Relaxed surfaces of Bi3OTe3 (P63/m)

Miller indices refer to the conventional cell with roughly a = 9.1 Å, c = 6.6 Å. A slab's termination, or an adsorbate's site, needn't be the most stable one. Unless it was free, the lattice is the bulk crystal's, which may come from another functional.

A (10-11) slab (18 Bi, 6 O and 18 Te atoms), relaxed in r2SCAN+rVV10:
42
Lattice="8.9924 0 0 4.4962 10.1302 0 0 0 28.9431" pbc="T T F"
Te 6.874 1.523 7.397
Bi 0.727 0.823 7.873
Te 6.006 5.869 7.993
Bi 3.362 4.673 8.725
Te 8.03 9.693 8.979
Bi 11.167 9.129 9.128
O 4.491 9.356 9.096
Bi 6.732 3.483 9.774
O 4.499 3.264 9.919
Te 9.962 2.901 10.035
Bi 5.818 7.991 10.253
Te 3.028 6.692 11.004
Bi 3.626 1.649 11.216
Te 6.567 0.912 11.657
Te 6.935 5.556 12.285
Bi 9.83 4.823 12.735
Te 5.96 9.909 12.932
Bi 12.192 8.624 13.667
Te 3.527 3.593 13.927
O 8.974 3.255 14.044
Bi 6.753 2.99 14.138
Bi 6.736 7.597 14.805
O 4.515 7.332 14.899
Te 9.961 6.994 15.016
Bi 1.296 1.963 15.276
Te 7.529 0.678 16.011
Bi 3.658 5.764 16.208
Te 6.554 5.031 16.658
Te 6.922 9.675 17.286
Bi 9.863 8.938 17.728
Te 10.461 3.895 17.939
Bi 7.671 2.596 18.69
Te 3.527 7.686 18.908
O 8.989 7.323 19.024
Bi 6.757 7.104 19.169
O 8.998 1.231 19.847
Bi 2.322 1.459 19.815
Te 5.459 0.894 19.964
Bi 10.126 5.915 20.218
Te 7.483 4.719 20.95
Bi 12.762 9.764 21.07
Te 6.614 9.064 21.546

A (10-11) slab (18 Bi, 6 O and 18 Te atoms), relaxed in r2SCAN+rVV10:
42
Lattice="8.9924 0 0 4.4962 10.1302 0 0 0 28.9707" pbc="T T F"
Bi 6.407 0.008 7.39
O 8.975 9.49 7.579
Bi 5.597 3.029 7.738
Te 5.475 9.161 7.746
Te 2.893 2.93 8.628
Bi 8.046 7.907 8.595
Te 11.059 7.03 9.358
Te 6.991 1.562 9.845
Bi 1.115 0.617 10.123
Te 5.973 5.747 10.407
Bi 3.133 4.657 11.128
Te 8.112 9.476 11.262
O 4.587 9.198 11.486
Bi 11.414 8.848 11.608
Bi 6.646 3.617 12.402
O 4.499 3.271 12.451
Bi 5.866 7.824 12.639
Te 9.963 2.995 12.665
Bi 3.598 1.7 13.684
Te 3.062 6.794 13.665
Te 6.557 0.928 14.235
Te 6.932 5.515 14.736
Bi 9.891 4.743 15.287
Te 5.93 9.78 15.306
Te 3.526 3.449 16.306
Bi 12.118 8.75 16.331
O 8.99 3.172 16.52
Bi 6.843 2.826 16.568
Bi 6.571 7.726 17.362
O 4.405 7.376 17.485
Te 9.873 7.098 17.709
Bi 1.363 1.787 17.842
Te 7.515 0.697 18.563
Bi 3.381 5.826 18.847
Te 6.497 4.882 19.126
Te 6.926 9.544 19.612
Te 1.603 3.514 20.343
Bi 9.938 8.667 20.375
Bi 7.891 3.415 21.233
Te 3.518 7.412 21.225
O 9.01 7.084 21.391
Bi 7.082 6.435 21.58

A (11-21) slab (18 Bi, 6 O and 18 Te atoms), relaxed in r2SCAN+rVV10:
42
Lattice="11.0832 0 0 0.1392 11.0823 0 0 0 25.9465" pbc="T T F"
Bi 6.653 8.465 7.362
Bi 4.327 10.492 7.682
Bi 0.129 7.412 8.355
Te 2.29 5.403 8.624
O 4.918 8.631 8.646
Te 8.762 9.579 8.921
Te 9.769 2.809 9.126
Te 6.5 5.695 9.43
Te 4.974 1.477 9.457
Te 1.803 9.456 9.805
O 10.299 6.48 10.075
Bi 4.047 7.372 10.306
Bi 0.264 4.644 10.844
Bi 8.413 7.267 11.035
Bi 10.239 0.474 11.069
Bi 7.41 2.852 11.199
Bi 3.623 0.09 11.878
O 8.463 1.158 12.068
Te 5.93 9.064 12.379
Te 1.201 1.977 12.647
Te 8.988 4.893 12.926
Te 2.374 6.327 13.02
Te 10.161 9.243 13.3
Te 5.432 2.156 13.567
O 2.898 10.062 13.878
Bi 7.6 0.048 14.069
Bi 3.951 8.368 14.747
Bi 2.948 3.953 14.912
Bi 1.123 10.746 14.878
Bi 11.098 6.576 15.103
Bi 7.315 3.847 15.64
O 1.062 4.74 15.872
Te 9.559 1.764 16.141
Te 4.862 5.525 16.516
Te 6.388 9.743 16.489
Te 1.593 8.41 16.821
Te 2.599 1.641 17.026
O 6.443 2.589 17.3
Te 9.071 5.817 17.323
Bi 0.15 3.808 17.592
Bi 7.035 0.728 18.264
Bi 4.709 2.755 18.585

A (0001) slab (12 Bi, 4 O and 12 Te atoms), relaxed in r2SCAN+rVV10:
28
Lattice="8.9924 0 0 -4.4962 7.7877 0 0 0 24.1781" pbc="T T F"
Bi 5.874 0.851 7.284
Bi 2.296 2.275 7.284
Bi 5.318 4.662 7.284
O 4.496 2.596 7.357
Te -0.965 2.936 7.395
Te 2.436 5.484 7.395
Te -1.471 7.155 7.395
Te 5.938 0.668 10.363
Te 2.106 2.311 10.363
Bi -0.83 3.13 10.447
Te 5.445 4.808 10.363
O 0 5.192 10.426
Bi 2.201 5.504 10.447
Bi -1.371 6.941 10.447
Bi 5.867 0.846 13.731
Bi 2.296 2.284 13.731
Bi 5.326 4.658 13.731
O 4.496 2.596 13.753
Te -0.949 2.979 13.815
Te 2.39 5.477 13.815
Te -1.442 7.12 13.815
Te 5.967 0.633 16.783
Te 2.061 2.304 16.783
Te 5.461 4.851 16.783
O 0 5.192 16.821
Bi -0.822 3.126 16.894
Bi 2.2 5.513 16.894
Bi -1.378 6.937 16.894

A (20-21) slab (24 Bi, 8 O and 24 Te atoms), relaxed in r2SCAN+rVV10 with the first 24 atoms held:
56
Lattice="8.9924 0 0 4.4962 15.1177 0 0 0 28.8638" pbc="T T F"
Te 6.589 4.117 11.622
Bi 6.697 11.318 12.218
O 4.496 11.157 12.485
Te 12.036 14.931 12.494
Te 3.546 7.234 12.725
Te 9.942 10.967 12.802
Te 1.453 3.269 13.032
O 8.992 7.043 13.041
Bi 6.792 6.883 13.309
Te 6.899 14.083 13.905
Bi 7.622 2.494 14.323
Bi 3.666 10.095 14.252
Bi 10.363 6.142 14.541
Bi 9.823 13.658 14.612
Te 6.589 9.67 14.959
Bi 2.201 1.753 15.555
O 8.992 1.592 15.823
Te 7.539 5.366 15.832
Te 5.446 1.402 16.139
Te 12.539 12.787 16.062
Te 10.446 8.822 16.369
O 8.992 12.596 16.379
Bi 6.792 12.436 16.646
Te 2.403 4.518 17.242
Te 6.828 3.348 7.435
Bi 3.978 7.171 7.824
Bi 9.679 2.819 8.058
Bi 6.726 6.019 8.924
Te 2.889 9.537 9.075
Te 10.109 5.472 9.227
Te 3.535 1.844 9.433
O 4.577 5.795 9.364
O 8.988 1.634 9.723
Te 5.966 12.989 9.744
Bi 6.707 1.522 9.978
Te 6.925 8.682 10.658
Bi 3.568 4.527 10.91
Bi 12.277 12.01 10.924
Bi 1.356 0.583 11.146
Bi 9.845 8.174 11.267
Bi 8.14 0.461 17.597
Bi 7.636 8.053 17.718
Bi 10.204 11.744 17.94
Bi 5.424 4.109 17.954
Te 6.564 15.071 18.206
Bi 2.285 7.114 18.886
O 8.997 7.002 19.141
Te 7.523 10.764 19.12
Te 5.457 6.792 19.431
O 4.416 2.841 19.5
Te 7.876 3.164 19.637
Te 10.6 14.216 19.789
Bi 2.267 2.617 19.94
Bi 8.306 5.817 20.805
Bi 5.015 1.465 21.039
Te 2.165 5.287 21.429

A (10-10) slab (12 Bi, 4 O and 12 Te atoms), relaxed in r2SCAN+rVV10 with the first 9 atoms held:
28
Lattice="6.4788 0 0 0 8.9924 0 0 0 28.5975" pbc="T T F"
Bi 1.62 0.83 12.734
Te 4.859 0.95 12.898
O 4.859 4.496 13.268
Bi 4.859 6.697 13.58
Te 1.62 6.899 13.558
Bi 4.859 3.126 15.018
Te 1.62 3.043 15.204
Te 4.859 5.949 16.524
Bi 1.62 5.867 16.71
Te 1.62 7.598 7.414
Bi 4.859 7.938 7.626
Te 4.859 1.705 8.433
Bi 1.62 1.365 8.912
Te 4.859 6.598 10.311
Bi 1.62 6.801 10.312
O 1.62 0.05 10.622
Te 1.62 3.558 11.047
Bi 4.859 3.567 11.231
Te 4.859 2.063 18.152
Bi 1.62 2.244 18.194
O 1.62 4.488 18.511
Te 1.62 8 18.882
Bi 4.859 7.928 19.341
Bi 1.62 5.2 20.544
Te 4.859 5.467 20.96
O 4.859 0.043 21.106
Bi 4.859 2.127 21.085
Te 1.62 2.309 21.322

A (12-32) slab (30 Bi, 10 O and 30 Te atoms), relaxed in r2SCAN+rVV10 with the first 28 atoms held:
70
Lattice="11.0832 0 0 3.5088 18.7914 0 0 0 25.7337" pbc="T T F"
O 4.456 9.45 11.051
Te 12.466 12.05 11.443
Te 9.802 15.667 11.502
Bi 10.779 2.527 11.587
Bi 8.212 6.32 11.612
Te 9.014 0.059 11.718
Bi 3.782 7.469 11.803
Bi 10.671 9.279 11.752
Te 5.439 16.689 11.837
Bi 6.241 10.428 11.943
Bi 3.674 14.221 11.968
Te 4.651 1.081 12.053
Te 1.987 4.698 12.112
O 9.997 7.298 12.504
O 0.808 1.524 13.23
Te 8.818 4.124 13.621
Te 6.154 7.742 13.68
Bi 10.64 13.393 13.765
Bi 8.073 17.186 13.791
Bi 7.023 1.353 13.931
Te 8.874 10.925 13.897
Te 1.791 8.764 14.015
Bi 3.643 18.335 13.981
Bi 2.593 2.503 14.122
Bi 11.109 6.296 14.147
Te 4.512 11.947 14.232
Te 12.931 15.564 14.291
O 9.858 18.164 14.682
Bi 11.707 4.266 7.474
Bi 2.805 6.449 7.474
Te 5.105 16.036 7.523
Bi 6.863 18.55 7.458
Te 11.836 17.06 7.775
Te 5.672 1.901 7.852
O 2.614 4.476 8.367
O 8.037 17.452 8.867
Te 1.449 1.306 9.126
Te 9.551 4.591 9.32
Bi 3.377 10.432 9.443
Te 12.579 8.025 9.532
Bi 7.293 15.382 9.549
Bi 3.248 17.278 9.544
Bi 11.732 14.507 9.593
Te 5.435 5.95 9.71
Bi 9.9 18.428 9.666
Bi 3.896 3.401 9.84
Te 8.154 9.145 10.04
Te 5.532 12.643 9.979
O 13.601 15.263 10.321
O 11.796 12.351 15.412
Te 6.16 18.469 15.694
Te 8.782 14.971 15.755
Bi 6.909 5.421 15.894
Te 5.37 2.873 16.023
Bi 4.414 9.186 16.068
Bi 2.582 13.107 16.14
Te 9.309 0.797 16.201
Bi 11.066 10.336 16.19
Bi 7.021 12.232 16.185
Bi 10.937 17.182 16.29
Te 1.254 4.232 16.414
Te 9.355 7.516 16.608
O 6.277 10.162 16.866
O 8.191 4.347 17.367
Te 5.133 6.921 17.881
Te 2.477 10.554 17.958
Te 9.208 11.578 18.21
Bi 8 2.373 18.26
Bi 10.181 4.557 18.259
Bi 7.45 9.064 18.275

A (21-31) slab (24 Bi, 8 O and 24 Te atoms), relaxed in r2SCAN+rVV10:
56
Lattice="11.0832 0 0 -3.9264 15.2756 0 0 0 25.9989" pbc="T T F"
Bi 10.281 0.023 7.283
Bi -0.593 4.42 7.445
Te 8.858 6.616 8.146
Bi 4.208 13.239 8.145
Te 4.545 3.696 8.238
Te 8.762 2.285 8.509
O 6.088 13.966 8.984
O 0.721 4.241 9.145
Te 1.702 0.516 9.451
Bi 2.601 5.421 9.613
Te -1.843 11.475 9.709
Te 2.137 14.446 9.68
Bi 7.062 4.716 9.883
Bi 7.194 9.271 9.998
Bi 4.705 1.829 10.719
Bi 0.038 2.694 10.682
Bi 7.306 13.568 10.786
Te 5.085 11.285 10.875
Te 0.842 8.138 11.035
Te 5.193 6.964 11.067
O 6.329 3.051 11.389
O 8.104 8.867 11.899
Te 2.525 3.875 12.091
Te 9.102 4.996 12.185
Te 9.441 0.588 12.45
Bi -1.132 10.045 12.412
Bi 3.332 9.031 12.583
Bi 3.34 13.586 12.597
Bi 7.326 2.793 13.402
Bi 7.334 7.349 13.416
Te 5.151 0.516 13.549
Bi 0.714 6.335 13.587
Te 1.564 11.384 13.814
Te -2.943 12.504 13.908
O 2.562 7.513 14.1
O 4.337 13.329 14.61
Te 5.472 9.416 14.932
Te -1.259 8.242 14.964
Te 5.58 5.094 15.123
Bi 3.36 2.811 15.213
Bi -0.456 13.685 15.317
Bi 5.96 14.55 15.28
Bi 3.472 7.108 16.001
Bi 3.604 11.664 16.116
Te 8.529 1.934 16.319
Te 1.426 4.905 16.29
Bi 8.065 10.959 16.385
Te 1.807 0.588 16.548
O -1.139 12.138 16.853
O 4.577 2.413 17.015
Te 1.903 14.095 17.49
Te 6.121 12.683 17.76
Bi 6.458 3.14 17.854
Te 1.808 9.764 17.853
Bi 0.175 11.959 18.554
Bi 4.311 1.081 18.716

A (11-22) slab (24 Bi, 8 O and 24 Te atoms), relaxed in r2SCAN+rVV10 with the first 20 atoms held:
56
Lattice="11.0832 0 0 0 15.5753 0 0 0 24.9176" pbc="T T F"
Te 7.398 12.61 10.589
Bi 1.759 4.658 10.659
O 1.086 2.596 11.145
O 6.628 5.192 11.145
Bi 5.954 3.13 11.63
Te 0.315 10.753 11.7
Bi 5.516 6.942 11.946
Te 10.99 14.915 11.994
Bi 10.384 2.284 12.431
Te 10.471 5.482 12.368
Te 4.678 10.093 12.549
Bi 4.765 13.291 12.487
Te 4.159 0.66 12.924
Bi 9.633 8.634 12.972
Te 3.75 4.822 13.218
Bi 9.195 12.445 13.288
O 8.521 10.384 13.773
O 2.98 12.979 13.773
Te 7.75 2.965 14.328
Bi 2.306 10.918 14.258
Bi 1.144 13.212 7.405
Te 1.009 9.988 7.454
Te 0.511 0.601 7.8
Bi 6.326 8.928 7.847
Bi 6.034 12.063 8.123
Te 0.21 5.08 8.237
O 4.84 10.316 8.599
O 10.528 12.941 8.683
Bi 9.818 10.871 9.122
Bi 9.383 14.851 9.205
Te 4.145 2.968 9.266
Te 3.799 7.152 9.535
Te 3.213 13.255 9.479
Bi 8.74 5.316 9.723
Bi 2.961 10.029 9.826
Te 8.454 2.272 10.095
Te 7.909 8.372 10.158
Bi 2.261 0.874 10.365
Bi 1.805 14.701 14.553
Te 7.24 7.203 14.76
Te 6.695 13.303 14.823
Bi 1.105 5.547 15.092
Bi 6.409 10.259 15.195
Te 0.852 2.32 15.439
Te 0.267 8.423 15.383
Bi 5.766 0.724 15.713
Te 11.004 12.607 15.652
Bi 5.331 4.704 15.796
O 4.621 2.634 16.234
O 10.308 5.26 16.318
Te 3.856 10.495 16.68
Bi 9.115 3.512 16.795
Bi 8.823 6.647 17.07
Te 3.555 14.974 17.118
Bi 2.922 2.363 17.513
Te 3.057 5.587 17.463

A (10-12) slab (24 Bi, 8 O and 24 Te atoms), relaxed in r2SCAN+rVV10 with the first 24 atoms held:
56
Lattice="8.9924 0 0 0 16.869 0 0 0 26.9307" pbc="T T F"
Bi 6.697 1.002 11.352
Te 2.403 9.416 11.36
O 4.496 0.714 11.471
Te 0.95 0.372 11.613
Bi 5.326 8.655 11.676
Te 8.042 7.092 12.326
Bi 3.666 15.679 12.263
O 4.496 6.751 12.468
Bi 2.296 6.463 12.588
Te 6.589 14.918 12.58
Bi 5.867 5.136 13.14
Te 1.453 13.398 13.212
Te 3.043 3.745 13.719
Bi 7.622 12.008 13.79
Bi 2.201 10.68 14.342
Te 6.899 2.226 14.351
O 0 10.392 14.462
Te 5.446 10.051 14.604
Bi 0.83 1.465 14.667
Bi 8.162 8.488 15.254
Te 3.546 16.771 15.317
O 0 16.43 15.459
Te 2.093 7.727 15.571
Bi 6.792 16.142 15.579
Te 1.526 10.981 7.422
Bi 7.722 9.644 8.002
Bi 2.227 8.307 8.462
Te 6.91 16.682 8.512
O 8.976 8.009 8.614
Te 5.481 7.699 8.764
Bi 0.774 15.971 8.878
Bi 8.129 6.057 9.349
Bi 6.74 13.838 9.516
O 0.06 14.051 9.526
Te 3.583 14.405 9.491
Te 2.017 5.305 9.752
Bi 1.396 12.394 10.17
Te 5.92 3.784 10.389
Bi 3.161 2.365 10.704
Te 7.539 10.969 10.654
Bi 1.336 14.779 16.227
Te 5.95 6.175 16.277
Te 7.568 13.359 16.542
Bi 3.101 4.749 16.761
Te 2.479 11.838 17.178
Te 0.914 2.739 17.44
O 4.437 3.092 17.405
Bi 6.748 3.306 17.415
Bi 5.36 11.087 17.582
Bi 3.723 1.172 18.052
Te 8.007 9.444 18.167
O 4.513 9.135 18.316
Te 6.578 0.461 18.419
Bi 2.269 8.837 18.469
Bi 5.766 7.499 18.929
Te 2.97 6.162 19.509

A (12-31) slab (24 Bi, 8 O and 24 Te atoms), relaxed in r2SCAN+rVV10:
56
Lattice="11.0832 0 0 3.9264 15.2756 0 0 0 25.841" pbc="T T F"
Te 6.294 12.123 7.302
O 2.978 0.717 7.369
Bi 7.527 6.102 8.149
Bi 1.302 1.645 8.212
Te 5.14 7.981 8.196
Bi 7.801 14.473 8.488
Te 9.707 3.81 8.868
Te 9.433 8.19 8.858
Bi 3.96 12.461 9.2
Te 2.85 3.96 9.437
Bi 6.922 10.039 9.535
Bi 11.559 5.801 9.871
Te 6.027 1.467 9.992
O 6.76 5.456 10.043
Te 5.563 14.951 10.445
O 4.999 11.094 10.468
Bi 4.759 6.374 10.749
Bi 11.123 10.404 10.812
Te 8.814 12.355 10.914
Bi 7.74 3.899 11.293
Te 2.36 8.314 11.497
Te 13.062 12.623 11.741
Bi 3.655 1.979 11.783
Bi 10.508 14.758 12.249
Te 6.588 8.548 12.275
Bi 4.266 10.507 12.436
Te 9.897 5.797 12.607
O 10.416 9.789 12.726
O 4.733 0.359 13.115
Te 5.251 4.351 13.234
Bi 14.809 14.917 13.405
Te 8.561 1.6 13.566
Bi 8.567 10.666 13.592
Bi 11.493 8.169 14.058
Te 6.013 12.8 14.1
Te 1.705 1.834 14.344
Bi 7.409 6.249 14.548
Te 10.262 13.068 14.927
Bi 7.952 15.02 15.029
Bi 10.39 3.774 15.092
Te 13.513 10.472 15.396
O 14.076 14.33 15.373
O 8.389 4.692 15.798
Te 9.122 8.681 15.849
Bi 3.59 4.347 15.97
Bi 8.226 0.109 16.306
Te 12.299 6.188 16.404
Bi 4.032 12.963 16.641
Te 5.716 1.959 16.983
Te 5.442 6.338 16.973
Bi 11.274 10.95 17.353
Te 10.009 2.167 17.644
Bi 2.764 8.503 17.629
Bi 7.621 4.046 17.692
O 12.17 9.432 18.472
Te 12.781 13.3 18.539
